Relaxed structures from a DFT study of ZrAl (Cmcm)

They can include metastable forms and reference structures, such as a clean host or a free molecule. Learned potentials proposed many of the starting structures, and made any amorphous part.

A crystal (ZrAl), relaxed in rev-vdW-DF2:
{"group": "Cmcm", "cell": {"a": 3.35, "b": 10.902, "c": 4.276}, "sites": [["Al", "4c", 0, 0.4285, 0.25], ["Zr", "4c", 0, 0.1603, 0.25]]}
